Relaxed structures from a DFT study of interstitial O near the interface of amorphous Al2O3 on amorphous InGaZnO4

They can include metastable forms and reference structures, such as a clean host or a free molecule. Learned potentials proposed many of the starting structures, and made any amorphous part.

A periodic cell (Al52Ga20In20O159Zn20), relaxed in r2SCAN:
271
Lattice="11 0 0 0 11 0 0 0 25.6374" pbc="T T T"
O 7.586 9.494 0.24
Ga 8.277 3.743 0.331
O 0.281 9.928 0.258
In 2.569 3.949 0.505
Zn 6.895 0.256 0.626
Zn 3.589 0.521 0.683
O 5.71 7.187 0.652
Ga 5.697 5.304 1.097
O 8.973 5.315 1.09
In 3.58 7.513 1.08
O 1.39 7.716 1.123
In 9.416 9.094 1.101
O 5.883 3.23 1.18
In 10.95 6.142 1.163
O 3.841 5.389 1.315
O 3.101 2.198 1.616
O 9.06 2.643 1.616
O 3.363 9.767 1.56
Zn 10.96 2.885 1.657
O 0.417 0.972 1.768
Zn 1.493 9.634 1.843
O 5.716 0.286 2.217
O 0.926 4.457 2.168
O 9.675 7.508 2.548
Ga 5.815 2.078 2.559
O 8.855 10.54 2.577
O 6.417 5.546 2.878
Zn 8.469 5.771 2.962
O 4.363 7.693 3.086
Ga 10.433 0.284 3.153
Ga 2.878 1.991 3.409
In 4.374 9.874 3.427
Zn 8.846 2.807 3.533
O 0.454 9.692 3.506
O 1.127 6.698 3.679
O 7.163 1.973 3.82
O 4.623 2.654 3.88
Ga 1.375 4.85 3.946
Zn 5.038 4.664 4.007
Ga 10.792 7.935 3.971
O 2.958 0.31 4.09
O 1.666 2.97 4.33
O 9.328 4.497 4.256
Zn 2.943 7.098 4.275
In 6.092 7.32 4.314
In 7.546 10.894 4.302
O 6.141 9.392 4.392
O 10.097 1.43 4.54
O 3.238 5.158 4.547
Zn 1.692 10.132 5.006
O 7.972 6.881 5.05
O 3.059 8.802 5.142
Ga 5.725 2.345 5.502
O 6.205 4.148 5.541
Zn 0.088 2.886 5.598
O 8.88 10.083 5.706
O 0.838 4.84 5.841
O 10.718 8.052 5.765
O 6.635 0.861 6.018
In 8.279 4.952 5.978
O 5.111 6.768 6.13
In 2.781 3.957 6.308
O 4.119 2.236 6.537
Zn 0.327 6.456 6.724
In 8.753 8.197 6.682
O 0.96 10.661 6.721
In 9.907 0.49 6.821
O 9.685 2.616 7.046
In 3.937 8.235 6.957
Zn 2.733 0.841 7.079
O 1.468 2.465 7.113
Zn 5.63 5.332 7.406
O 9.453 6.204 7.389
O 4.2 10.331 7.362
O 1.818 7.566 7.599
In 6.382 10.775 7.748
O 7.414 4.421 7.824
O 7.023 8.748 7.814
Ga 0.872 9.17 7.845
O 3.957 4.435 7.971
O 8.403 0.369 8.35
In 8.033 2.536 8.524
Ga 4.355 2.659 8.494
O 10.156 8.866 8.461
O 6.017 1.841 8.616
In 0.228 3.039 8.714
Zn 8.569 5.477 9.028
O 3.283 1.13 9.08
O 4.199 8.251 9.075
O 10.915 0.977 9.151
O 5.884 6.024 9.323
O 1.941 9.689 9.342
Ga 3.851 10.145 9.257
O 9.472 3.794 9.648
Zn 2.255 7.515 9.584
In 6.294 8.066 9.649
O 5.636 10.359 9.93
Zn 1.568 0.506 9.973
O 1.621 3.865 9.996
Ga 9.973 7.878 10.047
O 8.297 7.03 10.195
In 9.367 0.148 10.296
O 4.51 3.336 10.36
Ga 4.684 5.203 10.42
O 0.462 6.882 10.385
Zn 5.99 1.365 10.542
O 7.922 1.702 10.608
O 3.18 6.332 10.794
Ga 2.829 2.963 11.129
O 9.667 9.308 11.213
O 2.132 1.347 11.596
In 1.187 5.294 11.621
In 9.183 2.953 11.692
O 3.424 9.296 11.781
Zn 7.479 6.306 11.944
Ga 4.205 7.402 12.023
O 5.909 8.349 11.997
O 5.392 5.812 12.102
O 10.162 0.943 12.152
Zn 5.115 10.23 12.193
O 5.281 1.124 12.289
O 10.996 3.608 12.353
O 8.217 4.64 12.431
O 2.806 4.161 12.498
Ga 0.841 1.234 12.876
Ga 9.773 8.926 13.012
O 8.324 7.714 13.236
O 0.532 8.302 13.324
Ga 2.301 9.153 13.259
Zn 4.346 4.589 13.513
O 3.184 7.364 13.519
Ga 6.153 1.882 13.663
O 8.016 2.135 13.677
O 0.57 5.592 13.683
Ga 6.7 8.368 13.799
O 1.503 10.78 13.829
O 6.024 3.696 13.939
Al 7.765 4.122 14.049
Al 10.96 3.995 14.128
O 6.42 10.138 14.079
O 0.368 2.187 14.406
O 9.517 10.01 14.472
Al 0.612 7.049 14.573
In 9.42 1.097 14.846
O 9.339 3.909 14.928
O 3.775 2.989 14.966
O 7.384 5.64 15.025
O 3.084 9.279 15.074
O 5.655 7.596 15.234
Al 3.603 7.54 15.307
O 5.73 1.382 15.434
O 2.514 3.502 15.409
O 4.037 5.667 15.37
O 10.173 7.323 15.544
Al 1.91 10.488 15.585
O 1.893 6.874 15.735
Al 6.417 10.806 15.701
Al 5.753 5.743 15.847
Al 2.302 5.166 16.028
Al 8.638 6.521 15.963
Al 9.757 9.066 15.985
Al 1.132 2.458 16.12
O 0.506 4.258 16.06
O 8.047 0.198 16.333
O 2.162 1.062 16.262
Al 4.879 2.652 16.327
O 8.123 8.267 16.291
O 0.399 9.761 16.34
O 10.424 1.91 16.675
Al 9.726 3.649 16.741
O 5.752 4.135 16.754
O 5.548 9.744 16.793
Al 6.477 8.198 16.966
O 8.88 5.238 17.204
O 8.019 2.863 17.287
O 3.912 7.704 17.273
O 6.571 6.404 17.413
Al 7.248 4.417 17.648
O 2.702 10.233 17.646
Al 7.932 1.19 17.815
O 4.282 1.992 17.829
O 2.452 5.241 17.791
Al 4.154 9.359 17.81
O 1.505 2.644 18.042
Al 2.611 1.118 18.094
Al 0.941 9.653 18.052
Al 2.687 6.912 18.315
O 1.352 8.019 18.539
O 6.467 0.574 18.601
O 10.284 3.595 18.553
O 10.166 9.159 18.579
Al 10.842 1.85 18.688
Al 1.121 4.354 18.666
O 6.744 8.527 18.726
O 0.849 0.265 18.831
O 9.288 0.9 18.886
O 0.106 5.819 18.896
Al 7.192 6.827 19.191
Al 9.444 5.123 19.263
Al 10.684 7.511 19.29
Al 5.111 1.571 19.416
O 7.464 4.81 19.361
O 8.93 6.899 19.381
O 4.526 9.389 19.601
Al 9.458 10.344 19.69
O 3.35 0.96 19.815
Al 6.359 10.004 19.78
O 3.427 6.765 19.917
O 1.871 4.283 20.342
O 5.98 2.849 20.418
O 5.918 6.431 20.37
O 0.448 1.965 20.464
O 7.963 10.197 20.514
Al 0.948 0.24 20.731
Al 4.808 7.808 20.728
O 5.55 0.405 20.838
Al 6.133 4.665 20.805
O 2.071 9.823 20.849
Al 3.752 10.557 20.903
O 9.774 4.759 20.973
O 0.114 7.529 21.013
Al 2.937 5.519 21.063
O 10.429 10.404 21.11
Al 1.302 3.043 21.494
O 6.157 8.828 21.45
O 4.361 4.606 21.628
Al 6.587 1.698 21.8
Al 0.052 5.833 21.845
Al 1.662 8.224 21.786
O 3.589 8.244 22.008
Al 7.566 9.635 22.138
O 8.26 2.369 22.243
O 1.817 6.314 22.168
O 7.183 4.89 22.306
Al 8.865 4.226 22.408
O 0.99 0.511 22.546
O 2.695 2.482 22.498
O 0.444 4.013 22.655
O 3.858 10.963 22.725
Al 4.136 3.411 22.92
Al 10.595 10.276 22.897
O 6.959 0.129 22.981
O 9.037 9.104 22.996
O 5.614 2.46 23.102
O 9.779 5.979 23.113
Al 2.467 0.879 23.316
O 0.759 8.896 23.288
O 5.013 6.443 23.601
Al 4.138 7.913 23.634
Al 6.571 5.778 23.725
Al 5.331 10.836 23.712
Al 9.264 7.497 23.785
Al 8.709 1.751 23.866
O 9.99 0.549 24.198
O 9.311 3.559 24.203
O 7.567 7.188 24.2
O 5.359 9.136 24.247
Al 0.097 3.944 24.348
O 4.057 3.503 24.686
O 2.823 8.057 24.761
O 2.158 0.544 24.976
Al 5.713 2.676 25.007
Al 1.043 8.412 25.023
O 6.688 4.614 25.095
O 5.181 0.843 25.169
O 7.496 1.964 25.163
O 0.999 5.16 25.216
O 10.255 7.692 25.245
Al 6.557 8.245 25.217
O 0.575 2.582 25.359
Al 0.455 0.753 25.53

A periodic cell (Al52Ga20In20O159Zn20, charge +1, net moment 1 μB), relaxed in r2SCAN:
271
Lattice="11 0 0 0 11 0 0 0 25.6374" pbc="T T T"
O 7.57 9.486 0.215
O 0.269 9.915 0.24
Ga 8.298 3.761 0.316
In 2.567 3.946 0.501
Zn 6.951 0.259 0.686
Zn 3.54 0.537 0.67
O 5.697 7.192 0.67
Ga 5.684 5.302 1.084
O 8.96 5.334 1.115
In 3.563 7.509 1.081
O 1.377 7.718 1.144
In 9.401 9.084 1.051
O 5.834 3.227 1.18
In 10.941 6.141 1.184
O 3.829 5.383 1.326
O 3.07 2.197 1.645
O 9.076 2.664 1.611
Zn 10.979 2.889 1.64
O 3.326 9.812 1.591
O 0.398 0.964 1.742
Zn 1.448 9.643 1.849
O 0.92 4.463 2.199
O 5.812 0.284 2.355
O 8.768 10.611 2.443
O 9.621 7.553 2.549
Ga 5.774 2.118 2.578
O 6.367 5.548 2.88
Zn 8.428 5.819 2.972
Ga 10.341 0.305 3.078
O 4.257 7.689 3.099
Ga 2.813 2.02 3.438
Zn 8.825 2.881 3.504
O 0.373 9.732 3.506
In 4.244 9.87 3.486
O 1.003 6.703 3.737
O 7.133 2.094 3.835
O 4.564 2.68 3.898
Zn 4.943 4.691 3.969
Ga 1.304 4.858 3.995
Ga 10.705 7.992 3.991
In 7.334 10.91 4.105
O 2.89 0.357 4.157
O 9.326 4.544 4.278
Zn 2.827 7.115 4.271
In 5.993 7.309 4.296
O 1.615 2.99 4.396
O 10.079 1.47 4.482
O 5.988 9.375 4.471
O 3.168 5.184 4.591
O 7.89 6.871 5.001
Zn 1.577 10.219 5.039
O 2.906 8.833 5.13
O 8.726 10.034 5.436
Ga 5.676 2.417 5.504
O 6.118 4.23 5.548
Zn 0.098 2.935 5.684
O 10.613 8.117 5.804
O 6.535 0.877 5.934
O 0.814 4.88 5.925
In 8.231 4.964 5.974
O 5.017 6.818 6.133
In 9.702 0.534 6.439
In 2.762 4.035 6.407
O 4.113 2.328 6.624
In 8.609 8.215 6.569
Zn 0.224 6.5 6.742
O 0.752 10.744 6.723
In 3.818 8.281 6.929
O 9.693 2.61 7.049
Zn 2.706 0.915 7.146
O 1.469 2.514 7.235
Zn 5.602 5.366 7.353
O 9.344 6.274 7.406
O 4.063 10.378 7.353
O 1.685 7.644 7.607
In 6.269 10.794 7.643
O 7.379 4.386 7.806
O 6.987 8.791 7.761
Ga 0.739 9.253 7.84
O 8.379 0.387 8.1
O 3.951 4.504 8.092
In 8.028 2.507 8.521
Ga 4.377 2.686 8.586
O 10.058 9.019 8.638
O 6.026 1.832 8.685
In 0.166 3.024 8.813
Zn 8.475 5.473 9.042
O 4.126 8.265 9.039
O 3.291 1.149 9.174
O 5.903 6.099 9.251
O 1.855 9.757 9.3
Ga 3.796 10.154 9.288
Zn 2.208 7.597 9.565
In 6.265 8.134 9.613
O 10.856 1.145 9.671
O 9.353 3.744 9.7
O 5.663 10.309 9.76
In 9.314 10.827 9.906
Zn 1.581 0.514 10.092
O 1.569 3.83 10.134
O 8.275 7.046 10.233
Ga 9.949 7.871 10.158
Ga 4.635 5.275 10.274
O 4.492 3.417 10.406
O 0.464 6.909 10.383
Zn 6.069 1.114 10.561
O 8.012 1.369 10.589
O 3.163 6.401 10.797
Ga 2.869 2.957 11.226
O 9.731 9.347 11.317
In 1.242 5.361 11.606
O 3.318 9.38 11.572
O 2.146 1.353 11.717
In 9.122 2.655 11.748
Ga 4.247 7.51 11.948
O 5.431 5.932 11.983
Zn 7.513 6.295 11.976
O 5.837 8.537 12.017
O 5.198 1.192 12.247
O 10.726 3.805 12.356
O 8.27 4.573 12.393
Zn 4.86 10.323 12.544
O 2.828 4.212 12.559
O 10.169 1.005 12.818
Ga 2.16 9.121 12.991
Ga 0.976 1.183 13.101
Ga 9.74 8.946 13.13
O 8.3 7.727 13.223
O 0.522 8.265 13.32
Zn 4.417 4.805 13.376
O 3.277 7.644 13.507
Ga 6.016 2.005 13.643
O 0.643 5.636 13.623
O 7.884 2.212 13.677
Ga 6.722 8.524 13.756
O 5.983 3.833 13.883
O 1.678 10.658 13.904
O 6.741 10.333 13.969
Al 7.819 4.089 14.059
Al 0.092 4.057 14.195
O 1.03 2.542 14.278
Al 0.706 7.029 14.618
O 4.427 10.106 14.55
O 9.631 9.881 14.691
In 9.241 0.96 14.806
O 9.445 3.873 14.9
O 7.494 5.615 15.013
O 4.194 5.73 15.232
O 5.778 7.667 15.22
Al 3.771 7.53 15.31
O 3.418 9.366 15.335
O 5.425 1.522 15.352
O 10.296 7.216 15.631
Al 6.099 10.865 15.552
O 2.074 6.861 15.674
Al 2.027 10.474 15.659
O 3.135 3.436 15.803
Al 5.877 5.757 15.821
O 0.758 4.322 15.987
Al 2.518 5.095 16.038
Al 8.716 6.478 16.021
Al 1.455 2.567 16.056
O 7.774 0.311 16.219
Al 9.936 8.941 16.203
O 2.285 1.037 16.284
O 10.548 1.897 16.425
Al 4.65 2.776 16.393
O 8.27 8.207 16.386
O 0.64 9.599 16.352
Al 9.731 3.523 16.7
O 5.771 4.146 16.72
O 5.634 9.755 16.858
Al 6.617 8.251 16.979
O 8.921 5.146 17.202
O 8.047 2.813 17.259
O 3.991 7.666 17.298
O 6.646 6.415 17.384
Al 7.267 4.353 17.637
O 2.806 10.215 17.732
Al 7.867 1.135 17.764
O 2.543 5.244 17.815
O 4.333 1.971 17.92
Al 4.253 9.318 17.851
O 1.559 2.612 18.026
Al 2.678 1.096 18.145
Al 1.085 9.602 18.089
Al 2.779 6.888 18.352
O 10.202 9.104 18.424
O 10.326 3.515 18.476
Al 10.899 1.796 18.627
Al 1.188 4.327 18.627
O 1.413 7.961 18.575
O 6.49 0.545 18.685
O 9.335 0.805 18.707
O 0.893 0.225 18.801
O 0.135 5.755 18.845
O 6.814 8.513 18.757
Al 9.476 5.058 19.206
Al 7.231 6.793 19.177
Al 10.726 7.44 19.249
O 7.475 4.766 19.342
O 8.975 6.848 19.33
Al 5.137 1.536 19.482
O 4.583 9.349 19.643
Al 9.486 10.291 19.609
Al 6.402 9.985 19.816
O 3.357 0.927 19.887
O 3.484 6.74 19.96
O 1.888 4.26 20.335
O 0.46 1.929 20.423
O 5.97 6.407 20.375
O 6.003 2.822 20.463
O 8.021 10.2 20.52
Al 0.989 0.21 20.699
Al 6.159 4.639 20.81
Al 4.865 7.78 20.767
O 2.094 9.777 20.828
O 5.572 0.37 20.9
O 9.791 4.717 20.932
Al 3.78 10.502 20.946
O 0.134 7.488 20.976
O 10.477 10.337 21.03
Al 2.961 5.484 21.075
Al 1.298 3.013 21.471
O 6.218 8.802 21.477
O 4.385 4.579 21.647
Al 6.606 1.675 21.831
Al 0.065 5.801 21.814
Al 1.682 8.189 21.769
O 3.619 8.249 22.018
Al 7.608 9.638 22.148
O 1.83 6.29 22.163
O 8.275 2.353 22.252
O 7.201 4.865 22.312
Al 8.888 4.207 22.391
O 0.996 0.48 22.509
O 2.689 2.465 22.495
O 0.437 3.984 22.639
Al 10.616 10.243 22.846
O 3.867 10.944 22.763
Al 4.141 3.374 22.926
O 6.996 0.117 23.023
O 9.078 9.087 22.985
O 5.614 2.411 23.135
O 9.786 5.957 23.076
Al 2.462 0.86 23.301
O 0.777 8.868 23.267
O 5.031 6.445 23.611
Al 4.142 7.911 23.648
Al 6.585 5.764 23.721
Al 5.35 10.835 23.75
Al 9.277 7.471 23.767
Al 8.705 1.729 23.875
O 10.005 0.538 24.173
O 9.316 3.556 24.211
O 7.581 7.175 24.202
Al 0.102 3.938 24.338
O 5.351 9.13 24.261
O 4.053 3.479 24.692
O 2.819 8.041 24.773
O 2.137 0.533 24.959
Al 5.71 2.649 25.03
Al 1.038 8.397 25.014
O 6.692 4.614 25.11
O 5.195 0.817 25.238
O 7.504 1.962 25.186
O 0.988 5.153 25.23
O 10.267 7.664 25.23
Al 6.55 8.226 25.209
O 0.583 2.578 25.349
Al 0.434 0.744 25.501

A periodic cell (Al52Ga20In20O159Zn20, charge -1, net moment 1 μB), relaxed in r2SCAN:
271
Lattice="11 0 0 0 11 0 0 0 25.6374" pbc="T T T"
O 7.592 9.505 0.248
Ga 8.3 3.77 0.332
O 0.297 9.944 0.264
In 2.576 3.964 0.5
Zn 6.933 0.271 0.675
Zn 3.571 0.551 0.689
O 5.725 7.208 0.674
Ga 5.701 5.32 1.093
O 8.981 5.34 1.115
In 3.593 7.532 1.083
O 1.406 7.739 1.139
In 9.43 9.116 1.083
O 5.862 3.243 1.191
In 10.96 6.165 1.183
O 3.845 5.407 1.31
O 3.096 2.22 1.639
O 9.072 2.668 1.625
O 3.366 9.814 1.584
Zn 10.971 2.905 1.654
O 0.414 0.991 1.77
Zn 1.492 9.658 1.859
O 0.93 4.472 2.18
O 5.815 0.293 2.329
O 9.662 7.55 2.546
O 8.834 10.596 2.524
Ga 5.816 2.115 2.582
O 6.403 5.561 2.877
Zn 8.461 5.814 2.98
Ga 10.407 0.311 3.142
O 4.326 7.71 3.09
Ga 2.858 2.023 3.432
Zn 8.862 2.853 3.534
O 0.431 9.727 3.512
In 4.313 9.884 3.476
O 1.082 6.718 3.686
O 7.17 2.061 3.836
O 4.609 2.673 3.897
Zn 5.003 4.692 3.992
Ga 1.334 4.87 3.964
Ga 10.765 7.974 3.978
O 2.918 0.344 4.115
In 7.443 10.922 4.196
O 9.347 4.535 4.266
Zn 2.906 7.114 4.281
In 6.067 7.337 4.297
O 1.644 2.99 4.37
O 6.072 9.402 4.443
O 10.101 1.457 4.545
O 3.203 5.177 4.528
O 7.953 6.89 5.014
Zn 1.644 10.185 5.045
O 2.993 8.828 5.134
Ga 5.716 2.398 5.523
O 6.18 4.205 5.53
O 8.802 10.07 5.577
Zn 0.091 2.922 5.671
O 10.685 8.089 5.771
O 0.82 4.877 5.863
O 6.632 0.897 5.985
In 8.268 4.972 5.975
O 5.055 6.815 6.088
In 2.761 3.995 6.314
O 4.116 2.286 6.563
In 9.793 0.512 6.654
Zn 0.297 6.496 6.743
In 8.715 8.22 6.657
O 0.86 10.725 6.735
In 3.9 8.273 6.955
Zn 2.725 0.905 7.125
O 9.7 2.606 7.081
O 1.467 2.502 7.186
O 4.126 10.386 7.309
Zn 5.626 5.395 7.36
O 9.416 6.229 7.379
O 1.782 7.622 7.594
In 6.377 10.812 7.706
O 7.4 4.407 7.804
O 7.009 8.779 7.773
O 3.945 4.527 7.913
Ga 0.829 9.229 7.853
O 8.446 0.369 8.312
In 8.029 2.525 8.541
Ga 4.386 2.756 8.509
O 10.128 8.87 8.47
O 6.02 1.874 8.619
In 0.239 3.026 8.831
Zn 8.5 5.49 9.018
O 4.184 8.317 9.071
O 3.319 1.168 9.153
O 5.898 6.145 9.218
Ga 3.865 10.2 9.212
O 1.929 9.735 9.322
O 10.908 1.061 9.479
Zn 2.21 7.557 9.581
O 9.422 3.796 9.674
In 6.319 8.17 9.669
O 5.686 10.402 9.767
Zn 1.614 0.517 10.049
Ga 9.989 7.825 10.025
O 1.716 3.742 10.094
O 8.305 7.034 10.188
In 9.319 0.071 10.32
O 4.532 3.543 10.25
Ga 4.68 5.37 10.332
O 0.455 6.786 10.335
Zn 5.958 1.214 10.577
O 7.886 1.599 10.62
O 3.184 6.45 10.802
O 9.792 9.265 11.222
Ga 3.095 2.898 11.276
In 1.208 5.169 11.591
O 2.128 1.321 11.728
In 9.052 2.944 11.706
Zn 7.446 6.293 11.946
Ga 4.246 7.631 11.942
O 5.938 8.439 11.87
O 3.254 9.408 11.852
O 4.785 1.682 12.035
O 5.424 5.925 11.996
O 10.958 3.316 12.331
O 9.91 0.844 12.465
O 8.123 4.601 12.461
Zn 3.581 0.182 12.632
O 2.857 4.172 12.569
Ga 0.677 1.32 12.943
Ga 9.8 8.729 12.997
O 8.283 7.675 13.165
Ga 2.189 8.963 13.335
Zn 4.329 5.014 13.437
O 0.531 8.088 13.354
O 7.552 2.165 13.547
O 0.391 5.462 13.527
O 3.325 7.329 13.484
Ga 6.684 8.508 13.633
Ga 5.645 2.075 13.683
O 1.534 10.758 13.769
Al 10.985 3.847 14.136
O 5.8 3.884 14.051
Al 7.667 4.04 14.08
O 6.883 10.258 14.065
O 4.693 0.349 14.238
In 8.669 0.585 14.294
O 0.893 2.34 14.408
O 9.691 9.809 14.465
Al 0.565 6.793 14.594
O 9.33 3.66 14.861
O 7.455 5.577 15.059
O 2.957 9.18 15.108
O 5.767 7.707 15.156
Al 3.611 7.511 15.326
O 4.145 5.734 15.384
Al 6.043 10.987 15.525
O 1.944 6.701 15.621
O 10.193 7.165 15.601
Al 1.869 10.495 15.55
O 5.582 1.736 15.661
O 3.067 3.394 15.855
Al 5.844 5.772 15.854
O 0.654 4.262 15.971
Al 9.908 8.938 15.994
Al 1.36 2.479 16.149
Al 2.429 5.028 16.079
Al 8.594 6.502 16.109
O 7.763 0.274 16.197
O 2.262 0.973 16.346
O 8.268 8.314 16.357
O 0.477 9.689 16.39
Al 4.59 2.9 16.564
O 10.633 1.906 16.704
Al 9.747 3.475 16.688
O 5.482 9.801 16.722
O 5.721 4.247 16.908
Al 6.584 8.364 16.862
O 8.911 5.118 17.206
O 8.044 2.783 17.274
O 6.723 6.538 17.316
O 3.919 7.686 17.276
Al 7.878 1.107 17.738
Al 7.298 4.296 17.67
O 2.476 5.242 17.847
O 2.762 10.195 17.827
Al 4.209 9.326 17.852
O 4.265 2.028 18.037
O 1.595 2.634 18.118
Al 1.013 9.625 18.107
Al 2.635 1.073 18.201
Al 2.731 6.893 18.352
Al 10.868 1.815 18.585
O 10.317 3.567 18.553
O 1.379 7.967 18.562
O 10.231 9.134 18.634
O 6.459 0.549 18.665
Al 1.143 4.321 18.694
O 6.756 8.602 18.675
O 9.285 0.828 18.776
O 0.868 0.248 18.859
O 0.13 5.788 18.942
Al 7.21 6.88 19.106
Al 9.464 5.085 19.225
O 8.945 6.878 19.309
Al 10.707 7.483 19.297
O 7.472 4.779 19.351
Al 5.115 1.544 19.523
O 4.575 9.362 19.661
Al 9.486 10.342 19.684
Al 6.39 10.026 19.798
O 3.335 0.911 19.964
O 3.467 6.765 19.961
O 5.966 6.445 20.317
O 1.885 4.286 20.387
O 0.441 1.96 20.466
O 6.002 2.843 20.484
O 7.997 10.186 20.537
Al 0.969 0.252 20.733
Al 6.178 4.677 20.782
Al 4.858 7.801 20.755
O 5.59 0.385 20.921
O 2.045 9.782 20.877
O 9.76 4.768 20.971
O 0.1 7.513 21.036
Al 3.742 10.47 20.974
Al 2.958 5.514 21.087
O 10.434 10.434 21.128
Al 1.301 3.025 21.497
O 6.21 8.792 21.507
O 4.398 4.623 21.653
Al 6.615 1.697 21.834
Al 0.06 5.816 21.83
Al 1.655 8.209 21.796
O 3.622 8.287 22.019
O 1.833 6.323 22.184
Al 7.602 9.639 22.16
O 8.277 2.378 22.272
O 7.196 4.9 22.314
Al 8.878 4.226 22.41
O 2.705 2.499 22.527
O 1.012 0.512 22.561
O 0.436 4.004 22.657
O 3.872 10.952 22.784
Al 4.162 3.408 22.925
Al 10.618 10.284 22.898
O 7.015 0.135 23.04
O 9.069 9.108 23.024
O 5.625 2.431 23.145
O 9.807 5.968 23.132
Al 2.485 0.893 23.327
O 0.771 8.895 23.303
O 5.038 6.479 23.624
Al 4.161 7.951 23.645
Al 6.589 5.791 23.728
Al 5.365 10.86 23.747
Al 9.293 7.494 23.79
Al 8.707 1.744 23.889
O 10.008 0.562 24.22
O 9.315 3.569 24.231
O 7.595 7.19 24.22
O 5.377 9.158 24.277
Al 0.099 3.97 24.35
O 4.074 3.514 24.696
O 2.842 8.079 24.775
O 2.16 0.572 24.989
Al 5.721 2.677 25.034
Al 1.058 8.425 25.032
O 6.699 4.631 25.111
O 5.203 0.843 25.232
O 7.507 1.977 25.196
O 1.004 5.181 25.229
Al 6.575 8.25 25.223
O 10.277 7.697 25.258
O 0.589 2.61 25.366
Al 0.456 0.774 25.529
